Relaxed point defects in Pt2SbP3 (P21)

Each is one defect in a periodic cell, named by the atoms that it adds and removes. Nearby atoms may have rearranged, and its site needn't be the most stable one. Unless it was free, the lattice is the bulk crystal's, which may come from another functional.

One interstitial Sb atom (P24Pt16Sb9, charge +1), loosely relaxed in r2SCAN+rVV10:
49
Lattice="-5.8285 5.9181 -5.8423 -5.8285 -5.9181 -5.8423 -6.0053 5.9181 6.0191" pbc="T T T"
P -10.957 -0.62 -10.636
P -12.267 0.736 -9.385
P -9.419 0.802 -7.916
P -10.968 3.704 -7.809
Pt -8.691 2.968 -7.305
Pt -11.579 0.103 -7.163
Pt -14.569 2.926 -7.223
P -12.286 2.401 -6.553
Sb -8.011 -0.614 -6.509
P -10.842 -0.793 -4.962
P -5.184 -0.604 -4.895
Sb -9.46 2.32 -4.927
P -11.024 5.419 -4.856
Pt -11.786 3.213 -4.312
Pt -5.842 -2.845 -4.172
Pt -5.927 3.044 -4.215
Pt -8.715 -0.026 -4.087
Pt -8.72 5.935 -4.082
Pt -14.686 5.973 -3.996
P -6.461 0.715 -3.578
P -8.014 -2.198 -3.47
P -8.068 3.73 -3.498
P -12.368 6.615 -3.511
P -12.952 1.505 -3.358
P -14.024 3.831 -3.389
P -3.632 0.79 -2.076
P -9.497 0.745 -1.988
P -5.256 3.692 -1.986
P -10.992 3.779 -2.043
P -9.485 6.672 -1.993
P -11.019 9.365 -1.835
Pt -3.023 3.013 -1.491
Pt -8.775 2.967 -1.401
Pt -5.742 0.103 -1.319
Pt -11.651 5.996 -1.247
Pt -11.55 -0.238 -1.102
P -6.505 2.345 -0.692
Sb -2.195 -0.639 -0.618
Sb -12.414 2.265 -0.64
Sb -8.091 -0.619 -0.543
Sb -8.108 5.301 -0.544
P -12.423 8.219 -0.549
Sb -3.582 2.324 0.911
Sb -9.504 2.388 0.999
Sb -9.581 8.331 0.996
Pt -5.944 2.909 1.671
Pt -8.993 5.968 1.803
P -8.083 3.782 2.477
P -6.324 5.54 2.515

One interstitial Sb atom (P24Pt16Sb9, charge +3), loosely relaxed in r2SCAN+rVV10:
49
Lattice="-5.8285 5.9181 -5.8423 -5.8285 -5.9181 -5.8423 -6.0053 5.9181 6.0191" pbc="T T T"
P -10.97 -0.328 -10.863
P -12.377 0.714 -9.457
P -9.519 0.736 -7.921
P -11.07 3.517 -7.799
Pt -8.781 2.906 -7.306
Pt -11.703 0.059 -7.199
Sb -8.143 -0.677 -6.487
P -12.438 2.286 -6.527
Sb -14.075 5.229 -6.367
Sb -9.61 2.221 -4.965
P -5.238 -0.64 -4.912
Pt -5.742 3.386 -4.705
P -11.153 5.248 -4.75
Pt -6.014 -2.909 -4.226
Pt -11.944 2.991 -4.153
Pt -8.974 -0.132 -4.093
Pt -8.842 5.886 -4.078
Pt -14.726 5.956 -3.991
P -8.171 -2.277 -3.479
P -12.451 6.6 -3.453
P -6.716 0.061 -3.423
P -14.067 3.736 -3.388
P -8.385 3.662 -3.42
P -6.727 2.247 -3.187
P -3.73 0.686 -2.067
P -5.168 3.776 -2.119
P -9.663 0.719 -2
P -9.627 6.656 -1.998
P -11.317 3.661 -1.897
P -11.169 9.602 -1.875
Pt -2.991 2.894 -1.496
Pt -9.112 2.926 -1.359
Pt -8.882 8.825 -1.397
Pt -11.792 0.146 -1.267
Pt -5.821 -0.195 -1.243
Pt -11.784 5.975 -1.225
P -12.471 8.271 -0.689
Sb -2.27 -0.656 -0.634
Sb -6.633 2.246 -0.589
P -12.572 2.347 -0.595
Sb -8.252 5.252 -0.559
Sb -3.74 2.292 0.917
Sb -9.507 8.204 0.981
Sb -9.665 2.344 1.063
P -5.398 5.287 1.057
Pt -6.062 3.06 1.798
Pt -8.981 5.87 1.86
P -6.691 6.606 2.338
P -8.231 3.722 2.484

One interstitial Sb atom (P24Pt16Sb9, charge +5), loosely relaxed in r2SCAN+rVV10:
49
Lattice="-5.8285 5.9181 -5.8423 -5.8285 -5.9181 -5.8423 -6.0053 5.9181 6.0191" pbc="T T T"
P -9.447 0.669 -8.043
P -11.042 3.476 -7.952
Pt -8.747 2.836 -7.423
Pt -11.612 0.041 -7.285
P -12.388 2.253 -6.625
Sb -14.085 5.035 -6.591
Sb -8.077 -0.72 -6.541
Sb -9.473 2.254 -5.028
P -5.213 5.259 -5.011
P -5.219 -0.683 -4.939
P -11.007 5.057 -4.934
P -11.015 -0.462 -4.813
Pt -5.942 2.975 -4.364
Pt -5.978 -2.998 -4.333
Pt -11.851 2.9 -4.244
Pt -8.82 5.818 -4.214
Pt -8.76 -0.05 -4.146
Pt -14.747 5.782 -4.132
P -6.531 6.551 -3.703
P -8.087 -2.275 -3.581
P -6.485 0.617 -3.631
P -8.093 3.647 -3.595
P -14.006 3.58 -3.517
P -12.441 6.054 -3.48
P -5.029 3.628 -2.292
P -9.654 6.622 -2.21
P -3.656 0.649 -2.137
P -9.558 0.717 -2.081
P -11.155 3.542 -1.958
P -11.161 9.516 -1.964
Pt -2.902 2.868 -1.587
Pt -8.864 2.939 -1.467
Pt -8.899 8.696 -1.527
Pt -5.747 -0.235 -1.436
Pt -11.705 0.025 -1.303
Pt -11.72 5.879 -1.289
P -6.479 3.729 -0.761
Sb -2.214 -0.735 -0.743
P -12.475 2.267 -0.661
P -12.482 8.182 -0.683
Sb -8.343 5.396 -0.618
Sb -6.954 1.414 0.089
Sb -3.672 2.304 0.813
Sb -9.622 8.148 0.891
Sb -9.629 2.315 0.954
Pt -5.966 3.308 1.614
Pt -8.94 5.835 1.801
P -6.629 6.585 2.313
P -8.176 3.682 2.406

One interstitial Sb atom (P24Pt16Sb9, charge -1), loosely relaxed in r2SCAN+rVV10:
49
Lattice="-5.8285 5.9181 -5.8423 -5.8285 -5.9181 -5.8423 -6.0053 5.9181 6.0191" pbc="T T T"
P -10.954 -0.673 -10.921
P -12.263 0.653 -9.642
P -9.442 0.684 -8.102
Sb -10.992 3.682 -7.974
Pt -8.608 2.832 -7.472
Pt -11.603 -0.041 -7.4
Sb -8.043 -0.694 -6.658
P -12.521 2.025 -6.657
P -11.628 4.195 -5.605
P -5.187 -0.666 -5.109
Sb -9.516 2.243 -5.086
P -10.956 6.018 -5.065
Pt -5.946 -2.982 -4.543
Pt -5.924 2.982 -4.47
Pt -8.765 -0.064 -4.259
Pt -8.725 5.957 -4.256
Pt -14.672 5.848 -4.166
Pt -11.946 2.651 -4.105
P -6.505 0.713 -3.854
P -8.116 3.69 -3.701
P -8.024 -2.224 -3.618
P -12.443 6.702 -3.607
P -14.007 3.637 -3.52
P -3.573 0.73 -2.291
P -5.206 3.63 -2.216
P -9.522 6.611 -2.154
P -9.519 0.671 -2.148
P -11.152 3.561 -2.07
P -11.106 9.52 -2.058
Pt -5.786 0.384 -1.65
Pt -2.888 2.878 -1.652
Pt -8.862 2.897 -1.596
Pt -8.849 8.794 -1.568
Pt -11.67 -0.039 -1.39
Pt -11.68 5.924 -1.418
P -6.579 2.458 -0.902
Sb -2.199 -0.7 -0.795
P -12.447 2.261 -0.79
P -12.386 8.195 -0.775
Sb -8.017 -0.707 -0.692
Sb -8.133 5.202 -0.735
Sb -9.562 2.24 0.801
Sb -3.612 2.403 0.757
Sb -9.556 8.175 0.845
P -5.253 5.238 0.878
Pt -6.018 3.058 1.53
Pt -8.901 5.795 1.662
P -8.172 3.639 2.271
P -6.608 6.353 2.253

One interstitial Sb atom (P24Pt16Sb9, charge -3), loosely relaxed in r2SCAN+rVV10:
49
Lattice="-5.8285 5.9181 -5.8423 -5.8285 -5.9181 -5.8423 -6.0053 5.9181 6.0191" pbc="T T T"
P -9.487 0.724 -8.09
P -11.078 3.651 -7.976
Pt -8.778 2.911 -7.481
Pt -11.654 0.132 -7.36
Sb -8.078 -0.671 -6.606
P -12.325 2.347 -6.645
P -6.665 2.07 -6.506
P -5.261 5.236 -5.161
P -10.963 -0.345 -5.129
Sb -9.576 2.324 -5.1
P -5.199 -0.662 -5.006
P -11.151 5.277 -4.937
Pt -6.028 -2.906 -4.375
Pt -11.889 3.064 -4.284
Pt -8.716 0.082 -4.234
Pt -6.012 2.987 -4.191
Pt -14.811 5.83 -4.163
Pt -8.84 5.896 -4.216
P -6.49 0.657 -3.688
P -12.436 0.776 -3.721
P -6.568 6.621 -3.745
P -8.191 -2.211 -3.553
P -8.174 3.702 -3.614
P -12.518 6.497 -3.606
P -14.033 3.725 -3.487
P -3.634 0.686 -2.163
P -9.555 0.781 -2.13
P -5.279 3.668 -2.088
P -9.57 6.62 -2.092
P -11.207 3.652 -2.009
Pt -3.01 2.944 -1.591
Pt -5.814 0.04 -1.488
Pt -11.823 0.336 -1.469
Pt -8.892 2.93 -1.542
Pt -11.73 5.902 -1.397
Pt -8.746 8.712 -1.357
P -6.629 2.292 -0.917
Sb -8.155 -0.678 -0.689
Sb -2.183 -0.686 -0.738
P -12.554 2.454 -0.676
Sb -8.141 5.228 -0.672
P -10.996 9.341 -0.671
Sb -3.774 2.282 0.776
Sb -9.68 2.29 0.862
Sb -9.581 8.125 1.072
Pt -6.304 2.674 1.315
Pt -8.889 5.813 1.737
P -8.195 3.628 2.303
Sb -5.17 4.211 2.93

One interstitial Sb atom (P24Pt16Sb9, charge +2, atomic moments summing to 0.7 μB), loosely relaxed in r2SCAN+rVV10:
49
Lattice="-5.8285 5.9181 -5.8423 -5.8285 -5.9181 -5.8423 -6.0053 5.9181 6.0191" pbc="T T T"
P -11.044 -0.492 -10.786
P -12.391 0.706 -9.443
P -9.517 0.756 -7.922
P -11.047 3.465 -7.76
Pt -8.767 2.919 -7.314
Pt -11.676 0.078 -7.175
Sb -8.135 -0.633 -6.495
P -12.445 2.304 -6.476
Sb -14.06 5.268 -6.36
P -5.097 -0.733 -5.019
Sb -9.607 2.382 -4.946
P -11.162 5.298 -4.714
Pt -5.976 3.227 -4.405
Pt -5.973 -2.976 -4.25
Pt -8.975 -0.001 -4.123
Pt -11.953 3.029 -4.126
Pt -8.879 5.975 -4.083
Pt -14.757 5.939 -3.989
P -8.133 -2.198 -3.45
P -8.226 3.826 -3.489
P -12.473 6.654 -3.453
P -6.486 -0.373 -3.403
P -7.192 1.601 -3.42
P -14.09 3.734 -3.409
P -3.711 0.736 -2.083
P -5.184 3.78 -2.13
P -9.663 0.764 -1.987
P -9.632 6.711 -1.992
P -11.28 3.682 -1.896
P -11.176 9.621 -1.867
Pt -2.968 2.952 -1.501
Pt -9.047 2.995 -1.408
Pt -8.894 8.872 -1.372
Pt -5.768 -0.214 -1.196
Pt -11.779 0.105 -1.227
Pt -11.785 6.008 -1.231
Sb -6.591 2.284 -0.697
Sb -2.295 -0.622 -0.641
P -12.534 2.343 -0.596
Sb -8.22 5.3 -0.582
P -12.489 8.315 -0.622
Sb -3.729 2.373 0.893
Sb -9.619 2.332 1.004
P -5.382 5.32 1.046
Sb -9.66 8.243 1.007
Pt -6.052 3.086 1.774
Pt -8.944 5.891 1.838
P -6.676 6.631 2.358
P -8.224 3.73 2.462

One interstitial P atom (P25Pt16Sb8, charge +1), loosely relaxed in r2SCAN+rVV10:
49
Lattice="-5.8285 5.9181 -5.8423 -5.8285 -5.9181 -5.8423 -6.0053 5.9181 6.0191" pbc="T T T"
P -11.052 -0.586 -10.808
P -12.376 0.715 -9.49
P -9.489 0.744 -7.971
P -11.073 3.587 -7.909
Pt -8.779 2.921 -7.378
Pt -11.641 0.064 -7.227
P -12.397 2.325 -6.582
Sb -8.078 -0.653 -6.547
P -5.192 -0.64 -4.995
Sb -9.537 2.309 -4.999
P -11.141 5.309 -4.877
P -11.121 -0.588 -4.819
Pt -5.94 3.073 -4.437
Pt -5.985 -2.887 -4.314
Pt -8.84 -0.026 -4.156
Pt -11.883 3.028 -4.214
Pt -8.857 5.934 -4.166
Pt -14.788 5.858 -4.044
P -6.536 0.65 -3.758
P -8.131 -2.214 -3.556
P -8.127 3.762 -3.643
P -12.448 0.707 -3.543
P -14.03 3.694 -3.465
P -12.454 6.559 -3.491
P -3.634 0.732 -2.184
P -5.118 3.784 -2.229
P -9.592 0.723 -2.053
P -9.568 6.675 -2.055
P -11.199 3.652 -1.964
P -11.104 9.629 -1.858
P -6.544 2.244 -1.676
Pt -5.78 -0.039 -1.55
Pt -8.915 2.938 -1.551
Pt -2.948 2.933 -1.557
Pt -8.848 8.856 -1.444
Pt -11.732 0.077 -1.258
Pt -11.714 5.958 -1.284
Sb -2.268 -0.641 -0.705
P -12.47 8.267 -0.663
Sb -8.139 -0.656 -0.609
P -12.507 2.35 -0.642
Sb -8.16 5.26 -0.64
P -7.124 2.1 0.255
Sb -3.751 2.356 0.842
Sb -9.662 2.283 0.934
Sb -9.586 8.222 0.922
Pt -6.017 3.175 1.839
Pt -8.911 5.881 1.756
P -8.252 3.724 2.427

One interstitial P atom (P25Pt16Sb8, charge +3), loosely relaxed in r2SCAN+rVV10:
49
Lattice="-5.8285 5.9181 -5.8423 -5.8285 -5.9181 -5.8423 -6.0053 5.9181 6.0191" pbc="T T T"
P -11.025 -0.638 -10.854
P -10.908 2.85 -8.086
P -9.472 0.671 -8.04
Pt -8.761 -2.93 -7.427
Pt -8.642 2.802 -7.389
Pt -11.658 0.044 -7.252
P -12.435 2.309 -6.568
Sb -8.059 -0.642 -6.545
P -5.368 -0.641 -5.03
Sb -9.508 2.297 -5.001
P -11.15 5.31 -4.903
Pt -6.009 -3.057 -4.445
Pt -11.877 3.013 -4.272
Pt -5.949 3.032 -4.347
Pt -8.847 -0.04 -4.165
Pt -8.846 5.878 -4.195
Pt -14.736 5.883 -4.115
P -6.613 0.786 -3.695
P -6.574 6.513 -3.726
P -8.106 -2.241 -3.57
P -12.434 0.678 -3.585
P -8.112 3.705 -3.585
P -12.443 6.616 -3.622
P -14.015 3.717 -3.503
P -4.815 -0.987 -2.82
P -9.585 0.753 -2.083
P -3.576 0.824 -2.061
P -5.261 3.681 -2.063
P -9.575 6.671 -2.108
P -11.164 3.643 -2.035
P -11.125 9.574 -1.993
Pt -8.876 2.959 -1.497
Pt -8.836 8.83 -1.479
Pt -11.722 5.986 -1.382
Pt -11.734 0.053 -1.34
Pt -5.886 0.296 -1.342
P -12.48 2.331 -0.751
Sb -2.225 -0.718 -0.701
Sb -8.171 -0.645 -0.665
P -6.603 2.478 -0.716
P -12.405 8.25 -0.694
Sb -8.2 5.278 -0.636
Sb -3.69 2.32 0.824
Sb -9.587 2.289 0.863
Sb -9.592 8.211 0.932
P -5.301 5.287 0.952
Pt -6.031 3.062 1.589
Pt -8.898 5.846 1.802
P -8.153 3.64 2.364

One interstitial P atom (P25Pt16Sb8, charge -1), loosely relaxed in r2SCAN+rVV10:
49
Lattice="-5.8285 5.9181 -5.8423 -5.8285 -5.9181 -5.8423 -6.0053 5.9181 6.0191" pbc="T T T"
P -9.459 0.68 -8.025
P -11.042 3.411 -7.985
Pt -8.753 2.84 -7.402
Pt -11.627 0.079 -7.287
Sb -8.073 -0.712 -6.569
P -12.393 2.273 -6.63
P -5.21 -0.692 -4.985
Sb -9.521 2.241 -5.011
P -5.212 5.242 -4.959
P -11.067 -0.546 -4.834
P -11.014 5.029 -4.809
Pt -5.973 -2.994 -4.35
Pt -5.964 2.951 -4.332
Pt -8.781 -0.066 -4.16
Pt -11.88 2.918 -4.173
Pt -8.804 5.83 -4.164
Pt -14.748 5.818 -4.112
P -12.482 6.594 -3.76
P -6.493 0.608 -3.68
P -6.528 6.556 -3.689
P -8.125 -2.286 -3.604
P -8.122 3.645 -3.593
P -14.026 3.645 -3.475
P -3.644 0.668 -2.215
P -9.532 0.726 -2.052
P -5.219 3.702 -2.118
P -9.641 6.659 -2.137
P -11.215 3.622 -1.953
P -11.152 9.572 -1.893
Pt -5.715 -0.28 -1.626
Pt -2.977 2.88 -1.573
Pt -8.929 2.991 -1.488
Pt -8.879 8.808 -1.49
Pt -11.712 0.02 -1.279
Pt -11.726 5.927 -1.301
Sb -8.127 -0.721 -0.676
Sb -2.258 -0.705 -0.736
P -12.52 2.291 -0.668
Sb -8.215 5.36 -0.669
P -12.472 8.198 -0.669
P -6.718 3.025 -0.648
P -6.056 1.198 -0.028
Sb -3.798 2.241 0.798
Sb -9.613 2.258 0.903
Sb -9.603 8.188 0.915
Pt -8.927 5.84 1.745
Pt -6.04 3.293 1.761
P -6.608 6.571 2.307
P -8.247 3.683 2.395

One interstitial P atom (P25Pt16Sb8, charge -3), loosely relaxed in r2SCAN+rVV10:
49
Lattice="-5.8285 5.9181 -5.8423 -5.8285 -5.9181 -5.8423 -6.0053 5.9181 6.0191" pbc="T T T"
P -12.357 0.674 -9.559
P -9.474 0.703 -8.062
P -11.043 3.608 -7.958
Pt -8.76 2.896 -7.454
Pt -11.625 0.04 -7.319
P -12.313 2.283 -6.655
Sb -8.071 -0.682 -6.594
P -6.545 2.184 -6.556
P -5.239 5.241 -5.168
Sb -9.552 2.281 -5.073
P -5.203 -0.64 -5.013
P -11.132 5.298 -4.956
P -11.093 -0.656 -4.885
Pt -5.979 -2.903 -4.363
Pt -11.884 3.045 -4.311
Pt -6.015 2.961 -4.264
Pt -8.833 -0.047 -4.202
Pt -14.777 5.864 -4.157
Pt -8.837 5.882 -4.186
P -6.526 0.63 -3.71
P -12.491 0.811 -3.66
P -12.466 6.583 -3.65
P -8.142 -2.252 -3.556
P -8.161 3.682 -3.61
P -14.032 3.716 -3.519
P -3.623 0.682 -2.155
P -9.597 0.735 -2.103
P -5.268 3.636 -2.116
P -9.567 6.627 -2.091
P -11.188 3.68 -2.024
Pt -2.991 2.94 -1.612
Pt -5.813 0.042 -1.504
Pt -8.883 2.903 -1.539
Pt -11.844 0.384 -1.358
Pt -11.717 5.953 -1.36
Pt -8.765 8.736 -1.423
P -10.904 9.523 -1.073
P -6.607 2.259 -0.934
Sb -8.149 -0.679 -0.683
Sb -2.195 -0.702 -0.679
P -12.543 2.503 -0.665
Sb -8.146 5.226 -0.669
Sb -3.697 2.279 0.791
Sb -9.614 2.317 0.893
Sb -9.609 8.165 1.001
Pt -6.139 2.834 1.278
Pt -8.905 5.853 1.731
P -8.097 3.706 2.372
P -5.878 4.344 3.021

One interstitial P atom (P25Pt16Sb8, charge -2, atomic moments summing to 0.7 μB), loosely relaxed in r2SCAN+rVV10:
49
Lattice="-5.8285 5.9181 -5.8423 -5.8285 -5.9181 -5.8423 -6.0053 5.9181 6.0191" pbc="T T T"
P -12.357 0.676 -9.557
P -9.479 0.711 -8.068
P -11.038 3.609 -7.958
Pt -8.741 2.894 -7.445
Pt -11.623 0.038 -7.311
P -12.305 2.286 -6.659
Sb -8.086 -0.668 -6.6
P -5.235 5.247 -5.153
Sb -9.543 2.288 -5.066
P -5.213 -0.647 -5.009
P -11.106 -0.639 -4.885
P -11.136 5.303 -4.945
Pt -5.982 -2.896 -4.374
Pt -11.882 3.049 -4.319
Pt -6.011 2.959 -4.267
Pt -8.839 -0.046 -4.206
Pt -14.774 5.862 -4.159
Pt -8.828 5.877 -4.192
P -6.536 0.632 -3.706
P -12.499 0.81 -3.668
P -12.466 6.59 -3.651
P -8.141 -2.249 -3.552
P -8.153 3.681 -3.606
P -14.028 3.713 -3.515
P -3.65 0.699 -2.171
P -9.602 0.739 -2.108
P -5.261 3.636 -2.113
P -9.565 6.617 -2.095
P -11.178 3.669 -2.026
Pt -2.973 2.936 -1.601
Pt -5.821 0.033 -1.492
Pt -8.875 2.902 -1.531
Pt -11.858 0.363 -1.363
Pt -11.724 5.94 -1.363
Pt -8.755 8.725 -1.42
P -10.891 9.497 -1.073
P -6.603 2.26 -0.928
Sb -8.162 -0.683 -0.688
Sb -2.24 -0.673 -0.706
P -12.526 2.485 -0.671
Sb -8.146 5.225 -0.669
P -12.537 8.095 -0.543
Sb -3.693 2.282 0.799
Sb -9.612 2.316 0.895
Sb -9.604 8.166 1.004
Pt -6.138 2.858 1.278
Pt -8.916 5.85 1.729
P -8.104 3.705 2.37
P -5.861 4.348 3.031

Pt in place of one Sb atom (P24Pt17Sb7, charge -1), loosely relaxed in r2SCAN+rVV10:
48
Lattice="-5.8285 5.9181 -5.8423 -5.8285 -5.9181 -5.8423 -6.0053 5.9181 6.0191" pbc="T T T"
P -11.018 -0.602 -10.809
P -12.343 0.66 -9.51
P -9.494 0.727 -8.027
P -11.073 3.63 -7.911
Pt -8.773 2.896 -7.467
Pt -11.633 0.046 -7.249
Sb -8.08 -0.669 -6.583
P -12.375 2.323 -6.614
P -5.2 -0.65 -4.97
Sb -9.493 2.286 -5.042
P -11.127 -0.627 -4.883
P -11.119 5.279 -4.88
Pt -5.945 3.013 -4.36
Pt -5.951 -2.939 -4.294
Pt -11.849 2.986 -4.251
Pt -8.8 -0.038 -4.177
Pt -8.814 5.869 -4.194
Pt -14.754 5.813 -4.03
P -6.504 0.67 -3.681
P -8.089 -2.23 -3.589
P -12.425 0.652 -3.58
P -8.084 3.694 -3.624
P -12.452 6.571 -3.579
P -13.985 3.667 -3.483
P -3.644 0.72 -2.184
P -9.54 0.768 -2.051
P -5.235 3.622 -2.076
P -9.566 6.642 -2.09
P -11.117 3.623 -1.969
P -11.163 9.551 -1.997
Pt -2.921 2.894 -1.568
Pt -8.805 2.964 -1.537
Pt -8.84 8.827 -1.484
Pt -5.808 0.04 -1.411
Pt -11.707 0.051 -1.314
Pt -11.723 5.953 -1.327
Sb -2.24 -0.691 -0.765
P -6.564 2.329 -0.79
P -12.425 2.316 -0.663
Sb -8.163 5.253 -0.653
P -12.474 8.249 -0.705
Sb -8.168 -0.662 -0.609
Sb -3.672 2.293 0.839
Pt -9.563 2.261 0.868
Sb -9.587 8.213 0.93
Pt -6.056 2.994 1.561
Pt -8.905 5.855 1.739
P -8.337 3.554 2.17

Pt in place of one Sb atom (P24Pt17Sb7, charge -3), loosely relaxed in r2SCAN+rVV10:
48
Lattice="-5.8285 5.9181 -5.8423 -5.8285 -5.9181 -5.8423 -6.0053 5.9181 6.0191" pbc="T T T"
P -10.994 -0.584 -10.8
P -12.328 0.688 -9.529
P -9.479 0.725 -8.039
P -11.096 3.629 -7.961
Pt -8.763 2.888 -7.487
Pt -11.632 0.055 -7.258
Sb -8.074 -0.669 -6.575
P -12.383 2.338 -6.626
Sb -9.494 2.298 -5.063
P -5.214 -0.664 -4.962
P -11.126 -0.625 -4.884
P -11.107 5.28 -4.875
Pt -6.044 -2.92 -4.331
Pt -5.936 3.022 -4.338
Pt -8.807 -0.016 -4.171
Pt -11.845 2.979 -4.243
Pt -8.805 5.873 -4.194
Pt -14.711 5.798 -4.021
P -6.504 0.673 -3.68
P -8.083 3.696 -3.624
P -12.437 6.573 -3.579
P -8.129 -2.194 -3.55
P -13.987 3.644 -3.467
P -3.632 0.709 -2.176
P -5.218 3.63 -2.079
P -9.552 6.652 -2.084
P -9.538 0.774 -2.048
P -11.111 3.62 -1.962
P -11.17 9.546 -1.997
Pt -2.914 2.889 -1.553
Pt -8.813 2.959 -1.538
Pt -8.881 8.85 -1.461
Pt -5.8 0.037 -1.412
Pt -11.706 0.052 -1.327
Pt -11.703 5.955 -1.325
Sb -2.229 -0.704 -0.768
P -6.557 2.352 -0.783
P -12.479 8.246 -0.703
Sb -8.161 -0.641 -0.602
P -12.38 2.313 -0.641
Sb -8.157 5.246 -0.647
Pt -9.659 2.205 0.85
Sb -3.669 2.302 0.845
Sb -9.592 8.199 0.95
Pt -6.041 2.998 1.577
Pt -8.899 5.845 1.738
P -8.336 3.482 2.119
P -6.596 6.564 2.254

Pt in place of one Sb atom (P24Pt17Sb7, charge -2, atomic moments summing to 0.8 μB), loosely relaxed in r2SCAN+rVV10:
48
Lattice="-5.8285 5.9181 -5.8423 -5.8285 -5.9181 -5.8423 -6.0053 5.9181 6.0191" pbc="T T T"
P -11.001 -0.6 -10.801
P -12.333 0.681 -9.526
P -9.487 0.727 -8.043
P -11.085 3.629 -7.937
Pt -8.773 2.893 -7.473
Pt -11.633 0.053 -7.258
Sb -8.079 -0.667 -6.582
P -12.379 2.332 -6.619
Sb -9.487 2.295 -5.051
P -5.202 -0.66 -4.971
P -11.128 -0.627 -4.886
P -11.114 5.28 -4.879
Pt -5.937 3.013 -4.352
Pt -5.996 -2.909 -4.315
Pt -8.813 -0.026 -4.175
Pt -11.839 2.979 -4.248
Pt -8.808 5.873 -4.194
Pt -14.727 5.784 -4.024
P -6.507 0.668 -3.684
P -8.117 -2.207 -3.567
P -8.08 3.698 -3.621
P -12.451 6.567 -3.581
P -13.977 3.644 -3.471
P -3.636 0.714 -2.181
P -5.226 3.622 -2.075
P -9.557 6.649 -2.089
P -9.541 0.772 -2.048
P -11.117 3.626 -1.965
P -11.168 9.552 -1.995
Pt -2.915 2.888 -1.558
Pt -8.814 2.963 -1.537
Pt -8.864 8.842 -1.471
Pt -5.8 0.043 -1.412
Pt -11.708 0.056 -1.314
Pt -11.712 5.96 -1.326
Sb -2.237 -0.695 -0.766
P -6.565 2.339 -0.786
Sb -8.162 5.251 -0.651
P -12.475 8.251 -0.704
Sb -8.162 -0.648 -0.607
P -12.411 2.322 -0.649
Sb -3.674 2.3 0.844
Pt -9.6 2.217 0.865
Sb -9.582 8.201 0.939
Pt -6.054 2.992 1.571
Pt -8.904 5.843 1.739
P -8.341 3.52 2.15
P -6.596 6.566 2.258

Pt in place of one P atom (P23Pt17Sb8, charge -1), relaxed in r2SCAN+rVV10:
48
Lattice="-5.8285 5.9181 -5.8423 -5.8285 -5.9181 -5.8423 -6.0053 5.9181 6.0191" pbc="T T T"
P -12.338 0.663 -9.509
P -9.484 0.709 -8.032
P -11.109 3.621 -7.921
Pt -8.831 2.909 -7.481
Pt -11.618 0.031 -7.211
Sb -8.036 -0.643 -6.596
P -12.367 2.319 -6.609
P -5.197 -0.653 -4.997
Sb -9.504 2.298 -5.042
P -11.114 5.27 -4.911
P -5.208 5.267 -4.935
Pt -5.957 -2.924 -4.342
Pt -11.88 2.983 -4.262
Pt -8.814 -0.041 -4.195
Pt -8.811 5.857 -4.201
Pt -5.931 3.077 -4.105
Pt -14.74 5.855 -4.101
P -6.512 0.719 -3.699
P -8.108 -2.226 -3.592
P -12.439 0.664 -3.602
P -8.114 3.682 -3.572
P -12.425 6.572 -3.613
P -14.044 3.665 -3.511
P -3.636 0.716 -2.168
P -9.551 0.702 -2.095
P -9.541 6.606 -2.115
P -11.172 9.508 -2.076
P -11.156 3.564 -2
P -5.201 3.651 -1.978
Pt -8.839 2.883 -1.49
Pt -2.927 2.915 -1.55
Pt -8.844 8.813 -1.499
Pt -5.8 0.033 -1.42
Pt -11.665 5.869 -1.418
Pt -11.714 0.044 -1.338
Sb -2.23 -0.719 -0.752
P -6.55 2.31 -0.763
Sb -8.16 -0.685 -0.656
P -12.469 2.331 -0.697
Sb -8.16 5.23 -0.653
Pt -12.3 8.329 -0.584
Sb -3.673 2.28 0.822
Sb -9.601 2.276 0.904
P -5.29 5.278 0.95
Sb -9.686 8.2 0.902
Pt -6.037 2.998 1.549
Pt -8.922 5.867 1.736
P -8.196 3.684 2.319

Pt in place of one P atom (P23Pt17Sb8, charge -3), loosely relaxed in r2SCAN+rVV10:
48
Lattice="-5.8285 5.9181 -5.8423 -5.8285 -5.9181 -5.8423 -6.0053 5.9181 6.0191" pbc="T T T"
P -12.332 0.673 -9.515
P -9.469 0.725 -8.022
P -11.136 3.659 -7.933
Pt -8.892 2.961 -7.492
Pt -11.605 0.036 -7.228
Sb -8.004 -0.638 -6.598
P -12.379 2.347 -6.64
Sb -9.494 2.307 -5.059
P -5.189 -0.642 -5.021
P -11.113 -0.635 -4.888
P -11.125 5.276 -4.874
P -5.207 5.276 -4.946
Pt -5.966 -2.91 -4.345
Pt -11.879 2.953 -4.277
Pt -8.806 -0.036 -4.205
Pt -5.925 3.102 -4.152
Pt -8.808 5.866 -4.185
Pt -14.731 5.867 -4.089
P -6.494 0.729 -3.709
P -8.115 -2.221 -3.597
P -12.429 0.665 -3.61
P -8.108 3.685 -3.574
P -14.043 3.65 -3.52
P -12.417 6.583 -3.508
P -3.631 0.719 -2.157
P -9.546 0.704 -2.1
P -9.545 6.608 -2.092
P -11.127 3.509 -2.034
P -5.195 3.652 -1.994
P -11.227 9.537 -1.994
Pt -8.826 2.874 -1.49
Pt -2.927 2.917 -1.549
Pt -8.854 8.825 -1.491
Pt -5.813 0.065 -1.422
Pt -11.607 5.719 -1.398
Pt -11.711 0.05 -1.341
Sb -2.214 -0.729 -0.742
P -12.457 2.294 -0.701
P -6.534 2.322 -0.747
Sb -8.142 5.233 -0.658
Pt -12.391 8.147 -0.656
Sb -8.159 -0.673 -0.647
Sb -3.686 2.287 0.828
Sb -9.596 2.29 0.911
Sb -9.711 8.205 0.877
Pt -6.036 3.036 1.573
Pt -8.922 5.877 1.73
P -8.204 3.7 2.335
